Relaxed structures: I-42d CuGaS2(110) on F-43m InP(110)

2 cells of CuGaS2(110) on 3 of InP(110), with [1-10] along [1-1-2]; the film is strained by −2.6% and −3.9% in the plane and +2.6% along its normal. The learned potential PET-MAD placed the film on the substrate, for up to three pairs of terminations. DFT then relaxed up to 6 Å on each side of the interface, with the rest of the substrate held and the rest of the film rigid, and the same atoms of each slab alone.

The interface (24 Cu, 24 Ga, 33 In, 33 P and 48 S atoms), relaxed in r2SCAN+rVV10:
162
Lattice="4.162 5.886 0 -8.3241 5.886 0 0 0 60.48" pbc="T T F"
P -2.083 4.235 7.905
P 2.079 4.235 7.905
P -2.083 10.121 7.905
In -4.165 5.468 8.566
In -0.003 5.468 8.566
In -4.165 11.354 8.566
In -2.078 2.93 10.126
In -6.24 8.816 10.126
In -2.078 8.816 10.126
P 0.002 1.466 10.225
P -4.16 7.352 10.225
P 0.002 7.352 10.225
P -2.08 4.383 12.259
P 2.082 4.383 12.259
In -4.16 5.865 12.319
In 0.002 5.865 12.319
P -2.08 10.269 12.259
In -4.16 11.752 12.319
P 0 1.472 14.365
In -2.081 2.943 14.365
In 2.081 2.943 14.365
P -4.162 7.357 14.365
P 0 7.357 14.365
In -2.081 8.829 14.365
In 0 0 16.446
P -6.243 4.414 16.446
P -2.081 4.415 16.446
P 2.081 4.415 16.446
In -4.162 5.886 16.446
In 0 5.886 16.446
P 0 1.472 18.527
In -2.081 2.943 18.527
In 2.081 2.943 18.527
P -4.162 7.357 18.527
P 0 7.357 18.527
In -2.081 8.829 18.527
In 0 0 20.609
P -6.243 4.414 20.609
P -2.081 4.415 20.609
P 2.081 4.415 20.609
In -4.162 5.886 20.609
In 0 5.886 20.609
P 0 1.472 22.69
In -2.081 2.943 22.69
In 2.081 2.943 22.69
P -4.162 7.357 22.69
P 0 7.357 22.69
In -2.081 8.829 22.69
P -2.096 4.429 24.749
P 2.105 4.454 24.73
In -4.203 5.828 24.71
In -8.301 5.911 24.795
In 0.009 5.874 24.756
P -2.1 10.229 24.854
P -4.214 7.351 26.733
P -0.011 1.589 26.791
In -2.126 2.965 26.819
In 2.098 2.993 26.795
P 0.064 7.241 26.914
In -2.046 8.637 26.909
P 2.456 4.464 28.832
P -2.217 4.575 28.847
In -4.337 5.917 28.771
P -2.247 10.344 28.795
In 0.198 5.634 28.932
In 0.031 0.656 29.196
S 1.569 7.135 30.797
Ga -5.142 9.262 30.761
Ga -2.453 3.479 30.9
S -2.747 9.906 30.873
S -4.787 7.042 30.996
S -0.281 3.94 31.301
Cu -6.884 6.287 31.3
Cu -0.156 6.14 31.652
S -3.594 4.136 32.819
Cu 2.333 6.337 32.797
Ga -1.534 9.268 32.837
S 2.7 4.083 32.937
Cu -3.814 6.375 32.92
S -1.65 7.017 33.001
S 0.383 1.062 33.118
Ga 0.607 3.297 33.22
Cu -2.733 3.384 34.803
S -2.549 9.878 34.819
Ga -6.837 6.226 34.939
Ga -0.601 6.318 34.909
S -4.719 7.01 34.899
S 1.531 7.014 34.869
Cu -4.71 9.26 34.918
S -0.59 4.066 34.972
S 0.502 1.123 36.819
Cu 0.427 3.373 36.82
S -3.669 4.051 36.821
S 2.574 4.051 36.821
Ga -3.716 6.301 36.821
Ga 2.527 6.301 36.821
S -1.579 7.009 36.819
Cu -1.654 9.259 36.82
Ga -2.675 3.357 38.745
S -0.538 4.065 38.746
Cu -6.86 6.314 38.742
Cu -0.617 6.314 38.742
S -4.711 6.993 38.744
S 1.532 6.993 38.744
Ga -4.757 9.243 38.745
S -2.619 9.951 38.746
S 0.493 1.108 40.67
Ga 0.446 3.358 40.67
S -3.66 4.066 40.667
S 2.583 4.066 40.667
Cu -3.735 6.316 40.669
Cu 2.508 6.316 40.669
S -1.588 6.994 40.67
Ga -1.635 9.244 40.67
Cu -2.698 3.372 42.591
S -0.549 4.05 42.593
Ga -6.838 6.3 42.594
Ga -0.594 6.3 42.594
S -4.7 7.008 42.595
S 1.543 7.008 42.595
Cu -4.779 9.258 42.591
S -2.63 9.936 42.593
S 0.502 1.123 44.516
Cu 0.427 3.373 44.517
S -3.669 4.051 44.519
S 2.574 4.051 44.519
Ga -3.716 6.301 44.518
Ga 2.527 6.301 44.518
S -1.579 7.009 44.516
Cu -1.654 9.259 44.517
Ga -2.675 3.357 46.443
S -0.538 4.065 46.443
Cu -6.86 6.314 46.44
Cu -0.617 6.314 46.44
S -4.711 6.993 46.442
S 1.532 6.993 46.442
Ga -4.757 9.243 46.443
S -2.619 9.951 46.443
Cu -3.709 6.303 48.342
Cu 2.534 6.303 48.342
S 0.52 1.093 48.366
Ga 0.436 3.339 48.352
S -3.662 4.045 48.398
S 2.581 4.045 48.398
S -1.561 6.979 48.366
Ga -1.645 9.225 48.352
S -0.615 4.046 50.231
S -2.696 9.932 50.231
Ga -6.753 6.305 50.292
Ga -0.51 6.305 50.292
S -4.644 7.076 50.265
S 1.599 7.076 50.265
Cu -2.849 3.507 50.52
Cu -4.93 9.393 50.52
Cu 0.802 3.171 51.649
Cu -1.279 9.057 51.649
Ga -3.392 5.896 51.708
Ga 2.851 5.896 51.708
S 0.596 1.026 52.238
S -1.485 6.912 52.238
S -3.651 3.964 52.609
S 2.592 3.964 52.609

The strained slab of I-42d CuGaS2(110) alone (24 Cu, 24 Ga and 48 S atoms), relaxed in r2SCAN+rVV10:
96
Lattice="4.162 5.886 0 -8.3241 5.886 0 0 0 35.84" pbc="T T F"
S -4.701 6.902 6.933
S 1.542 6.902 6.933
S -0.451 3.976 7.297
S -2.532 9.862 7.297
Ga -2.364 2.958 7.823
Ga -4.445 8.844 7.823
Cu -6.493 6.12 7.884
Cu -0.25 6.12 7.884
Cu -3.884 6.432 9.008
Cu 2.359 6.432 9.008
Ga 0.521 3.365 9.248
Ga -1.56 9.251 9.248
S 0.421 1.101 9.316
S -3.606 4.137 9.283
S 2.638 4.138 9.282
S -1.66 6.987 9.316
S -4.7 6.984 11.148
S 1.543 6.984 11.148
Cu -2.669 3.354 11.202
S -0.521 4.03 11.18
Ga -6.846 6.278 11.199
Ga -0.603 6.278 11.199
Cu -4.75 9.24 11.202
S -2.602 9.916 11.18
S 0.503 1.119 13.106
Cu 0.428 3.369 13.107
S -3.668 4.047 13.109
S 2.575 4.047 13.109
Ga -3.715 6.296 13.108
Ga 2.528 6.296 13.108
S -1.578 7.005 13.106
Cu -1.653 9.255 13.107
Ga -2.674 3.352 15.033
S -0.537 4.061 15.033
Cu -6.859 6.31 15.03
Cu -0.616 6.31 15.03
S -4.71 6.988 15.032
S 1.533 6.988 15.032
Ga -4.755 9.238 15.033
S -2.618 9.947 15.033
S 0.494 1.104 16.958
Ga 0.447 3.353 16.957
S -3.659 4.062 16.955
S 2.584 4.062 16.955
Cu -3.734 6.312 16.956
Cu 2.509 6.312 16.956
S -1.587 6.99 16.958
Ga -1.634 9.239 16.957
Cu -2.697 3.367 18.879
S -0.548 4.045 18.88
Ga -6.836 6.295 18.881
Ga -0.593 6.295 18.881
S -4.699 7.004 18.882
S 1.544 7.004 18.882
Cu -4.778 9.253 18.879
S -2.629 9.931 18.88
S 0.503 1.119 20.804
Cu 0.428 3.369 20.805
S -3.668 4.047 20.806
S 2.575 4.047 20.806
Ga -3.715 6.296 20.806
Ga 2.528 6.296 20.806
S -1.578 7.005 20.804
Cu -1.653 9.255 20.805
Ga -2.674 3.352 22.73
S -0.537 4.061 22.731
Cu -6.859 6.31 22.728
Cu -0.616 6.31 22.728
S -4.71 6.988 22.729
S 1.533 6.988 22.729
Ga -4.755 9.238 22.73
S -2.618 9.947 22.731
Ga 0.437 3.334 24.64
Cu -3.708 6.298 24.629
Cu 2.535 6.298 24.629
Ga -1.644 9.22 24.64
S 0.521 1.089 24.653
S -3.66 4.04 24.686
S 2.583 4.04 24.686
S -1.56 6.975 24.653
S -0.614 4.042 26.519
S -2.695 9.928 26.519
Ga -6.752 6.301 26.58
Ga -0.509 6.301 26.58
S -4.643 7.072 26.552
S 1.6 7.072 26.552
Cu -2.848 3.503 26.807
Cu -4.929 9.389 26.807
Cu 0.803 3.166 27.937
Cu -1.278 9.052 27.937
Ga -3.39 5.891 27.996
Ga 2.853 5.891 27.996
S 0.597 1.022 28.526
S -1.484 6.908 28.526
S -3.649 3.959 28.897
S 2.594 3.959 28.897
